Relaxed structures from a DFT study of an ordered monolayer of the amine C10H6F17N (R-NH2 → RNH2*, R = 1H,1H,2H,2H-perfluorodecyl) on bare Cu(111)

They can include metastable forms, forms that only their symmetry keeps from distorting, and reference structures, such as a clean host or a free molecule. Many lattices were held, and may come from another functional. Learned potentials proposed many of the starting structures, and made any amorphous part.

A slab (20 C, 40 Cu, 34 F, 12 H and 2 N atoms), relaxed in rev-vdW-DF2 with the first 20 atoms held:
108
Lattice="10.07 4.3604 0 -2.5175 4.3604 0 0 0 42" pbc="T T F"
Cu 0 1.453 1
Cu 2.518 1.453 1
Cu -1.259 3.634 1
Cu 1.259 3.634 1
Cu 3.776 3.634 1
Cu 6.294 3.634 1
Cu 2.518 5.814 1
Cu 5.035 5.814 1
Cu 7.553 5.814 1
Cu 6.294 7.994 1
Cu 1.259 0.727 3.055
Cu 0 2.907 3.055
Cu 2.517 2.907 3.055
Cu 5.035 2.907 3.055
Cu 1.259 5.087 3.055
Cu 3.776 5.087 3.055
Cu 6.294 5.087 3.055
Cu 8.811 5.087 3.055
Cu 5.035 7.267 3.055
Cu 7.553 7.267 3.055
Cu 1.259 2.184 5.112
Cu -0.001 4.368 5.099
Cu 10.059 4.361 5.111
Cu 3.775 6.548 5.114
Cu 3.771 2.2 5.155
Cu 2.53 4.36 5.15
Cu 5.015 4.353 5.17
Cu 7.543 4.38 5.156
Cu 6.305 6.533 5.152
Cu 8.793 6.535 5.155
Cu 2.51 1.442 7.208
Cu 0.023 1.453 7.179
Cu 1.227 3.637 7.167
Cu 6.294 3.627 7.215
Cu -1.26 3.663 7.167
Cu 2.512 5.826 7.186
Cu 5.026 5.836 7.189
Cu 6.298 8.004 7.19
Cu 3.761 3.629 7.401
Cu 7.566 5.822 7.403
H -1.232 3.353 9.625
N 3.391 3.665 9.565
H 2.436 4.046 9.587
N 7.7 5.96 9.579
H 4.468 5.432 9.754
H 6.793 6.381 9.813
H -0.32 1.868 9.93
H 3.342 2.702 9.917
H 7.694 4.997 9.935
C -1.266 2.386 10.16
C 4.326 4.498 10.33
H 5.297 3.977 10.351
F -0.401 4.781 11.532
C -1.425 2.623 11.666
H 2.871 5.337 11.726
F 4.973 6.943 11.721
C 3.852 4.833 11.754
H 7.655 7.422 11.875
F 0.893 3.061 12.07
C -0.384 3.576 12.219
H 8.711 6.039 12.231
H 3.742 3.924 12.368
F 6.096 5.17 12.447
C 4.842 5.753 12.437
C -0.636 3.876 13.73
F 2.978 1.623 13.828
F -1.871 4.473 13.806
C 4.453 6.111 13.905
F 3.227 6.728 13.857
F 8.032 3.871 14.042
F -0.688 2.67 14.375
F 1.611 4.177 14.432
C 0.389 4.784 14.483
F 4.328 4.93 14.58
F 6.673 6.439 14.675
C 5.443 7.032 14.695
F 1.316 1.294 16.031
C 0.021 5.049 15.993
F 3.606 2.806 16.155
F 6.333 3.515 16.217
C 5.052 7.298 16.195
F 8.611 5.077 16.334
F -0.05 3.844 16.627
F 2.262 5.365 16.734
C 3.549 1.594 16.778
F 5.005 6.099 16.84
F 7.285 7.658 16.937
C 8.565 3.873 16.972
C 3.166 1.827 18.287
F 1.931 2.406 18.334
F 4.195 3.973 18.484
C 8.183 4.126 18.476
F 6.954 4.718 18.516
F -0.814 1.895 18.63
F 0.606 4.979 18.919
C 4.15 2.748 19.08
F 2.878 6.551 19.061
F 5.61 7.288 19.126
F -2.17 4.459 19.248
C 9.184 5.044 19.253
C 3.773 2.984 20.582
F 2.558 3.563 20.693
C 8.815 5.318 20.75
F 7.621 5.939 20.853
F 4.699 3.814 21.117
F -0.301 1.766 21.268
F 3.774 1.828 21.276
F 8.78 4.174 21.463

A slab (20 C, 40 Cu, 34 F, 12 H and 2 N atoms), relaxed in rev-vdW-DF2 with the first 20 atoms held:
108
Lattice="10.07 4.3604 0 -2.5175 4.3604 0 0 0 42" pbc="T T F"
Cu 0 1.453 1
Cu 2.518 1.453 1
Cu -1.259 3.634 1
Cu 1.259 3.634 1
Cu 3.776 3.634 1
Cu 6.294 3.634 1
Cu 2.518 5.814 1
Cu 5.035 5.814 1
Cu 7.553 5.814 1
Cu 6.294 7.994 1
Cu 1.259 0.727 3.055
Cu 0 2.907 3.055
Cu 2.517 2.907 3.055
Cu 5.035 2.907 3.055
Cu 1.259 5.087 3.055
Cu 3.776 5.087 3.055
Cu 6.294 5.087 3.055
Cu 8.811 5.087 3.055
Cu 5.035 7.267 3.055
Cu 7.553 7.267 3.055
Cu 1.261 2.187 5.112
Cu 0.002 4.37 5.098
Cu 2.532 4.362 5.148
Cu 10.063 4.365 5.111
Cu 3.777 6.553 5.114
Cu 3.774 2.201 5.153
Cu 5.017 4.357 5.171
Cu 7.546 4.385 5.156
Cu 6.306 6.537 5.151
Cu 8.795 6.538 5.156
Cu 2.513 1.445 7.202
Cu 0.025 1.458 7.181
Cu 1.23 3.643 7.165
Cu 6.296 3.632 7.213
Cu -1.257 3.667 7.169
Cu 2.517 5.828 7.184
Cu 5.027 5.839 7.189
Cu 6.3 8.011 7.188
Cu 3.764 3.631 7.391
Cu 7.564 5.825 7.399
N 3.388 3.61 9.55
H -1.195 3.321 9.613
H 2.422 3.96 9.589
N 7.663 5.978 9.572
H 4.438 5.393 9.737
H 6.768 6.437 9.781
H 3.375 2.639 9.885
H 7.613 5.02 9.939
H -0.357 1.803 9.969
C -1.285 2.367 10.165
H 5.287 3.953 10.335
C 4.308 4.459 10.314
F -0.286 4.719 11.532
C -1.471 2.642 11.66
C 3.833 4.79 11.737
H 2.853 5.296 11.71
F 4.941 6.905 11.69
H 7.639 7.518 11.83
F 0.859 2.913 12.12
C -0.377 3.523 12.23
H 8.579 6.067 12.243
H 3.724 3.882 12.353
F 6.079 5.138 12.415
C 4.824 5.716 12.411
C -0.639 3.851 13.735
F 2.946 1.614 13.837
F -1.869 4.46 13.8
F 3.221 6.691 13.839
C 4.449 6.078 13.879
F 8.019 3.843 14.002
F -0.702 2.653 14.394
F 1.617 4.18 14.398
C 0.386 4.766 14.479
F 4.335 4.898 14.558
F 6.675 6.419 14.629
C 5.443 7.006 14.658
C 0.039 5.008 15.998
F 1.324 1.231 16.061
F 3.599 2.78 16.158
F 6.339 3.482 16.19
C 5.062 7.271 16.162
F 8.607 5.056 16.301
F 0.001 3.798 16.623
F 2.283 5.35 16.71
C 3.565 1.564 16.775
F 5.024 6.071 16.805
C 8.573 3.85 16.937
F 7.296 7.643 16.898
C 3.197 1.79 18.288
F 1.964 2.371 18.348
C 8.193 4.096 18.444
F 4.223 3.936 18.48
F 6.961 4.683 18.491
F -0.804 1.865 18.605
F 0.641 4.941 18.919
F 2.92 6.514 19.032
C 4.191 2.707 19.072
F 5.628 7.254 19.086
F -2.166 4.429 19.235
C 9.188 5.015 19.228
C 3.838 2.933 20.581
F 2.614 3.484 20.719
C 8.804 5.291 20.72
F 7.618 5.929 20.808
F 4.757 3.781 21.099
F -0.308 1.722 21.256
F 3.881 1.774 21.27
F 8.741 4.145 21.43

A slab (20 C, 40 Cu, 34 F, 12 H and 2 N atoms), relaxed in rev-vdW-DF2 with the first 20 atoms held:
108
Lattice="10.07 4.3604 0 -2.5175 4.3604 0 0 0 42" pbc="T T F"
Cu 0 1.453 1
Cu 2.518 1.453 1
Cu -1.259 3.634 1
Cu 1.259 3.634 1
Cu 3.776 3.634 1
Cu 6.294 3.634 1
Cu 2.518 5.814 1
Cu 5.035 5.814 1
Cu 7.553 5.814 1
Cu 6.294 7.994 1
Cu 1.259 0.727 3.055
Cu 0 2.907 3.055
Cu 2.517 2.907 3.055
Cu 5.035 2.907 3.055
Cu 1.259 5.087 3.055
Cu 3.776 5.087 3.055
Cu 6.294 5.087 3.055
Cu 8.811 5.087 3.055
Cu 5.035 7.267 3.055
Cu 7.553 7.267 3.055
Cu -0.005 0.008 5.113
Cu -1.262 2.19 5.099
Cu -0.004 4.384 5.147
Cu 2.513 4.366 5.115
Cu 5.033 4.382 5.15
Cu 7.543 4.365 5.113
Cu 1.266 2.178 5.15
Cu 3.761 2.177 5.156
Cu 3.786 6.534 5.155
Cu 6.271 6.538 5.163
Cu -0.031 1.472 7.196
Cu -1.283 3.623 7.176
Cu 6.296 3.634 7.183
Cu 1.257 3.652 7.179
Cu 3.772 3.654 7.18
Cu 2.521 5.82 7.203
Cu 7.564 5.815 7.176
Cu 6.291 8.03 7.188
Cu 2.491 1.458 7.36
Cu 5.051 5.834 7.445
N 2.31 1.329 9.506
N 5.337 5.731 9.624
H 1.322 1.501 9.735
H -0.014 4.701 9.71
H 5.571 4.738 9.741
H 7.302 6.444 9.663
H 4.223 2.083 9.818
H 2.918 3.264 9.978
H 4.42 5.883 10.059
H 6.068 7.639 10.081
C 3.211 2.23 10.232
C 6.368 6.589 10.235
C 3.209 2.006 11.746
F -1.152 2.61 11.691
C 6.612 6.295 11.723
F 5.441 2.85 11.891
H 6.923 5.247 11.867
H 0.996 5.333 11.983
F 7.378 8.519 12.098
H 2.204 2.162 12.173
F 3.769 4.265 12.248
H 5.692 6.452 12.313
C 7.69 7.186 12.306
C 4.164 2.951 12.441
C 7.884 6.967 13.837
C 4.27 2.669 13.97
F -0.827 4.58 13.968
F 8.047 5.624 14.054
F 2.121 5.716 14.094
F 0.158 2.623 14.28
F 6.528 3.322 14.291
F 6.724 7.364 14.448
F 3.016 2.834 14.496
C -0.981 3.339 14.52
F 4.948 4.851 14.621
C 5.275 3.536 14.795
C -1.186 3.509 16.072
F 0.839 4.746 16.188
C 5.313 3.204 16.333
F -2.072 4.529 16.252
F 3.153 6.253 16.46
F 8.358 6.714 16.571
F 7.584 3.796 16.738
F 0.858 2.668 16.925
F 4.068 3.391 16.864
C 0.124 3.812 16.873
F 6.046 5.385 16.961
C 6.317 4.065 17.171
F 2.579 1.337 18.323
C -0.122 4.351 18.348
C 6.236 3.8 18.725
F -1.404 4.073 18.73
F 2.121 3.903 19.002
F 7.985 5.409 19.014
F 3.479 6.839 18.963
F 5.195 4.524 19.23
F 5.983 7.616 19.219
C 0.831 3.782 19.439
C 7.551 4.199 19.477
F 0.523 2.47 19.651
C 0.749 4.503 20.828
F 1.208 5.77 20.75
C 7.413 4.315 21.03
F -0.522 4.521 21.288
F 6.661 5.383 21.371
F 6.85 3.197 21.541
F 8.647 4.468 21.56
F 1.521 3.818 21.702

A slab (10 C, 24 Cu, 17 F, 6 H and 1 N atoms), relaxed in rev-vdW-DF2 with the first 12 atoms held:
58
Lattice="5.035 4.3604 0 -2.5175 4.3604 0 0 0 42" pbc="T T F"
Cu 0 1.453 1
Cu -1.259 3.634 1
Cu 1.259 3.634 1
Cu 3.776 3.634 1
Cu 0 5.814 1
Cu 2.518 5.814 1
Cu 0 2.907 3.055
Cu 2.518 2.907 3.055
Cu -1.259 5.087 3.055
Cu 1.259 5.087 3.055
Cu 3.776 5.087 3.055
Cu 2.518 7.267 3.055
Cu 1.267 2.185 5.107
Cu -2.512 4.36 5.114
Cu 0.004 4.362 5.118
Cu 2.519 4.378 5.154
Cu 1.274 6.528 5.154
Cu 3.767 6.534 5.162
Cu 0.035 1.447 7.18
Cu 1.259 3.616 7.19
Cu 3.796 3.634 7.165
Cu -1.235 3.656 7.199
Cu 0.002 5.813 7.215
Cu 2.52 5.813 7.387
N 2.829 5.905 9.513
H 3.843 6.08 9.524
H 2.621 3.827 9.743
H 2.397 6.761 9.882
H 0.358 4.865 10.077
C 2.518 4.736 10.366
C 1.091 4.835 10.906
F 0.651 2.492 11.032
H 3.228 4.669 11.205
H 0.975 5.754 11.505
C 0.778 3.647 11.792
F -1.585 3.855 11.759
C -0.526 3.813 12.638
F 1.819 3.418 12.675
F 4.167 5.856 13.068
F -0.449 5.015 13.284
C -0.803 2.703 13.714
F 1.853 7.207 13.663
C 2.904 7.248 14.537
F 0.238 2.686 14.59
F 2.574 4.943 15.023
F -2.094 4.109 15.142
C 2.665 6.155 15.645
F 0.288 6.403 15.674
F 3.732 6.151 16.494
C 1.367 6.365 16.508
F 1.006 4.04 16.956
F 1.47 7.558 17.165
C 1.113 5.25 17.581
F -1.288 5.422 17.654
F 2.164 5.216 18.449
C -0.187 5.427 18.435
F 2.363 2.213 19.146
F -0.263 4.385 19.295

A slab (10 C, 24 Cu, 17 F, 6 H and 1 N atoms), relaxed in rev-vdW-DF2 with the first 12 atoms held:
58
Lattice="5.035 4.3604 0 -2.5175 4.3604 0 0 0 42" pbc="T T F"
Cu 0 1.453 1
Cu -1.259 3.634 1
Cu 1.259 3.634 1
Cu 3.776 3.634 1
Cu 0 5.814 1
Cu 2.518 5.814 1
Cu 0 2.907 3.055
Cu 2.518 2.907 3.055
Cu -1.259 5.087 3.055
Cu 1.259 5.087 3.055
Cu 3.776 5.087 3.055
Cu 2.518 7.267 3.055
Cu 0.008 0.008 5.114
Cu 1.266 2.192 5.109
Cu 0.008 4.364 5.114
Cu 2.518 4.384 5.154
Cu 1.278 6.536 5.152
Cu 3.768 6.538 5.162
Cu 0.034 1.458 7.193
Cu 1.262 3.628 7.208
Cu 3.796 3.648 7.161
Cu -1.231 3.666 7.189
Cu 0.001 5.824 7.186
Cu 2.53 5.813 7.39
N 2.69 6.02 9.536
H 3.394 6.767 9.575
H 0.787 6.913 9.635
H 3.143 5.186 9.928
H 0.596 4.433 10.123
C 1.492 6.404 10.321
F 1.022 1.303 10.763
C 0.839 5.162 10.919
H 1.763 7.102 11.126
H 1.531 4.681 11.63
C -0.447 5.505 11.65
F -0.95 3.225 12.023
F 2.192 2.344 12.334
F 4.34 4.697 12.634
C -0.841 4.42 12.699
C -2.161 4.655 13.514
F 0.194 4.325 13.586
F 2.417 6.718 13.936
F 0.452 1.497 14.145
F 2.724 3.891 14.623
C 2.567 7.909 14.593
F -1.406 3.464 15.442
C 3.797 3.81 15.46
F 0.883 5.856 15.913
F 3.953 5 16.111
F 1.127 2.929 16.521
C 0.991 7.064 16.542
C 2.196 2.929 17.368
F 2.039 7.027 17.414
F -0.75 4.984 17.922
F 2.269 4.136 18.002
C 1.904 1.852 18.468
F 0.742 2.184 19.075
F 0.368 6.18 19.392

A slab (10 C, 24 Cu, 17 F, 6 H and 1 N atoms), relaxed in rev-vdW-DF2 with the first 12 atoms held:
58
Lattice="5.035 4.3604 0 -2.5175 4.3604 0 0 0 42" pbc="T T F"
Cu 0 1.453 1
Cu -1.259 3.634 1
Cu 1.259 3.634 1
Cu 3.776 3.634 1
Cu 0 5.814 1
Cu 2.518 5.814 1
Cu 0 2.907 3.055
Cu 2.518 2.907 3.055
Cu -1.259 5.087 3.055
Cu 1.259 5.087 3.055
Cu 3.776 5.087 3.055
Cu 2.518 7.267 3.055
Cu -1.255 2.183 5.116
Cu 1.263 2.18 5.119
Cu 2.53 4.35 5.15
Cu 0.002 4.364 5.113
Cu 5.023 4.352 5.166
Cu 1.255 6.558 5.153
Cu 0.019 1.475 7.187
Cu -1.235 3.63 7.209
Cu 1.252 3.635 7.203
Cu -0.002 5.796 7.208
Cu 2.528 5.82 7.158
Cu 3.781 3.62 7.385
N 3.784 3.924 9.518
H 4.208 4.861 9.542
H 2.8 4.037 9.785
H 2.886 7.011 9.916
H 0.797 5.6 10.027
C 1.99 7.385 10.446
F 1.372 2.475 10.897
C 1.158 6.189 10.893
H 2.332 7.934 11.334
H 1.802 5.539 11.508
C 2.459 2.222 11.72
F -0.562 4.302 12.082
F 2.686 3.392 12.429
F -0.301 1.366 12.695
C -0.449 5.491 12.761
C 0.749 1.366 13.576
F 0.597 5.393 13.636
F 2.856 7.795 14.06
F 0.827 2.587 14.174
C -2.055 4.646 14.685
F 3.134 4.985 14.701
F -0.994 4.605 15.536
C 4.204 4.906 15.542
F 1.269 6.956 15.99
F -0.678 1.739 16.19
C 3.905 3.801 16.622
F 1.528 4.044 16.598
C 2.594 4.033 17.448
F 2.436 8.112 17.494
F -0.356 6.086 17.994
F 2.673 5.237 18.087
C 2.291 2.954 18.543
F 1.123 3.282 19.14
F 3.262 2.919 19.478

A slab (10 C, 28 Cu, 17 F, 6 H and 1 N atoms), relaxed in rev-vdW-DF2 with the first 14 atoms held:
62
Lattice="5.035 4.3604 0 -6.2938 2.1802 0 0 0 42" pbc="T T F"
Cu -2.518 1.453 1
Cu 0 1.453 1
Cu -3.776 3.634 1
Cu -1.259 3.634 1
Cu 1.259 3.634 1
Cu 3.776 3.634 1
Cu 0 5.814 1
Cu -1.259 0.727 3.055
Cu -5.035 2.907 3.055
Cu -2.518 2.907 3.055
Cu 0 2.907 3.055
Cu 2.517 2.907 3.055
Cu -1.259 5.087 3.055
Cu 1.259 5.087 3.055
Cu -3.779 2.169 5.115
Cu -1.262 2.168 5.122
Cu 1.261 2.167 5.128
Cu 0.003 4.349 5.13
Cu 2.53 4.337 5.175
Cu -2.516 4.366 5.181
Cu -1.275 6.517 5.175
Cu -2.519 1.458 7.2
Cu 0.013 1.453 7.203
Cu -3.789 3.6 7.217
Cu -1.245 3.599 7.219
Cu 1.246 3.612 7.228
Cu 0.025 5.787 7.214
Cu 3.775 3.602 7.411
N 3.812 3.866 9.532
H -0.726 0.404 9.592
H -3.047 3.35 9.843
H 2.852 4.062 9.842
H -0.933 4.678 9.92
C -1.831 5.067 10.433
C -2.795 3.924 10.756
F -1.084 2.331 11.228
H -3.733 4.323 11.179
F 1.53 5.43 11.29
H -1.511 5.557 11.366
C -2.179 2.99 11.773
C -3.163 1.907 12.328
F -4.298 2.55 12.741
F -1.71 3.704 12.858
F 1.22 3.398 13.051
F 3.563 4.776 13.097
C -2.616 1.041 13.52
C 1.431 4.302 14.057
F 0.251 4.9 14.381
F -2.313 1.875 14.551
F 0.643 1.569 14.884
F 3.129 2.915 14.992
C 1.954 3.526 15.325
C 0.961 2.443 15.885
F -0.175 3.074 16.302
F 2.183 4.428 16.323
F -3.66 3.103 16.68
F -1.07 6.175 16.752
C 1.526 1.608 17.088
C 0.533 0.553 17.683
F 1.874 2.454 18.1
F -0.586 1.142 18.155
F -5.14 2.099 18.702

A slab (10 C, 28 Cu, 17 F, 6 H and 1 N atoms), relaxed in rev-vdW-DF2 with the first 14 atoms held:
62
Lattice="5.035 4.3604 0 -6.2938 2.1802 0 0 0 42" pbc="T T F"
Cu -2.518 1.453 1
Cu 0 1.453 1
Cu -3.776 3.634 1
Cu -1.259 3.634 1
Cu 1.259 3.634 1
Cu 3.776 3.634 1
Cu 0 5.814 1
Cu -1.259 0.727 3.055
Cu -5.035 2.907 3.055
Cu -2.518 2.907 3.055
Cu 0 2.907 3.055
Cu 2.517 2.907 3.055
Cu -1.259 5.087 3.055
Cu 1.259 5.087 3.055
Cu -3.772 2.171 5.126
Cu 1.26 2.176 5.125
Cu 2.519 4.354 5.115
Cu -1.258 6.535 5.123
Cu -1.258 2.191 5.181
Cu -2.502 4.345 5.17
Cu -0.015 4.344 5.184
Cu -2.525 1.429 7.222
Cu 0.016 1.432 7.221
Cu -3.785 3.622 7.203
Cu 1.29 3.615 7.214
Cu 3.782 3.652 7.197
Cu 0.016 5.821 7.214
Cu -1.24 3.617 7.42
N -1.455 3.796 9.547
H -2.003 4.664 9.597
H 0.62 1.999 9.888
H -2.091 3.052 9.86
H 0.49 4.494 9.943
C -0.289 3.902 10.455
C 0.241 2.508 10.794
H -0.567 1.888 11.22
F 2.477 3.203 11.263
F -3.935 2.659 11.361
H -0.57 4.427 11.382
C 1.356 2.593 11.814
C -4.493 3.388 12.389
F -5.617 2.729 12.808
F 0.971 3.374 12.886
F -2.315 1.413 13.115
F -2.369 4.139 13.167
C -3.475 3.443 13.584
C -2.998 2.044 14.122
F 0.936 5.67 14.447
F 2.232 1.933 14.613
F -0.938 2.816 15.028
F 4.013 4.361 14.971
C -2.058 2.121 15.383
C -1.625 0.723 15.961
F -2.708 2.792 16.377
F 2.291 4.422 16.376
F 0.504 1.453 16.788
F -0.791 5.231 16.824
C -0.632 0.804 17.173
C -1.448 5.959 17.755
F -1.22 1.501 18.188
F -2.509 5.251 18.198
F -0.612 6.185 18.793

A slab (10 C, 28 Cu, 17 F, 6 H and 1 N atoms), relaxed in rev-vdW-DF2 with the first 14 atoms held:
62
Lattice="5.035 4.3604 0 -6.2938 2.1802 0 0 0 42" pbc="T T F"
Cu -2.518 1.453 1
Cu 0 1.453 1
Cu -3.776 3.634 1
Cu -1.259 3.634 1
Cu 1.259 3.634 1
Cu 3.776 3.634 1
Cu 0 5.814 1
Cu -1.259 0.727 3.055
Cu -5.035 2.907 3.055
Cu -2.518 2.907 3.055
Cu 0 2.907 3.055
Cu 2.517 2.907 3.055
Cu -1.259 5.087 3.055
Cu 1.259 5.087 3.055
Cu -3.77 2.164 5.115
Cu -1.259 2.165 5.127
Cu 1.264 2.166 5.127
Cu 0.007 4.348 5.124
Cu 2.54 4.337 5.182
Cu -2.512 4.366 5.174
Cu -1.268 6.517 5.176
Cu 0.015 1.445 7.21
Cu -2.51 1.45 7.231
Cu -3.785 3.594 7.2
Cu -1.24 3.598 7.199
Cu 1.253 3.613 7.218
Cu 0.034 5.784 7.208
Cu 3.776 3.614 7.428
N 4.029 3.493 9.574
H -1.297 5.329 9.606
H -3.397 3.908 9.742
H 1.418 3.833 9.934
H 4.052 4.441 9.967
C -3.136 4.781 10.371
F -0.054 2.004 10.487
C 1.9 3.348 10.804
H -2.611 4.409 11.262
C 0.875 2.415 11.434
H 2.166 4.139 11.525
F 1.459 1.263 11.927
F -2.056 2.147 12.213
F -0.366 4.294 12.182
C 0.102 3.075 12.616
C -1.108 2.261 13.197
F -0.672 1.01 13.524
F 1.012 3.297 13.614
F -3.9 1.841 14.073
F -2.273 4.137 14.083
C -1.796 2.91 14.456
C -2.98 2.065 15.057
F -0.861 3.073 15.434
F -2.474 0.867 15.477
F -4.206 3.953 15.87
F -0.828 6.131 15.861
C -3.717 2.742 16.27
C -4.917 1.907 16.838
F 0.56 5.03 17.208
F -2.814 2.939 17.276
F 0.157 1.573 17.789
C -5.634 2.533 18.08
F -1.621 6.078 18.428
F -4.79 2.641 19.127
